Relaxed surfaces of Ge2SSe (P21/m)

Miller indices refer to the conventional cell with roughly a = 10.8 Å, b = 3.7 Å, c = 4.5 Å, beta = 90.3°. A slab's termination, or an adsorbate's site, needn't be the most stable one. Unless it was free, the lattice is the bulk crystal's, which may come from another functional.

A (100) slab (8 Ge, 4 S and 4 Se atoms), relaxed in r2SCAN+rVV10 with the first 8 atoms held:
16
Lattice="3.7075 0 0 0 4.4992 0 0 0 32.4939" pbc="T T F"
Ge 0.927 0.504 12.121
S 2.781 2.07 12.453
Se 0.927 4.328 14.6
Ge 2.781 2.61 14.82
Ge 0.927 1.59 17.674
Se 2.781 4.371 17.894
S 0.927 2.129 20.041
Ge 2.781 3.695 20.373
Ge 0.927 1.714 6.983
Se 2.781 4.481 7.133
S 0.927 2.23 9.325
Ge 2.781 3.814 9.609
Ge 0.927 0.386 22.885
S 2.781 1.969 23.169
Se 0.927 4.218 25.36
Ge 2.781 2.486 25.511
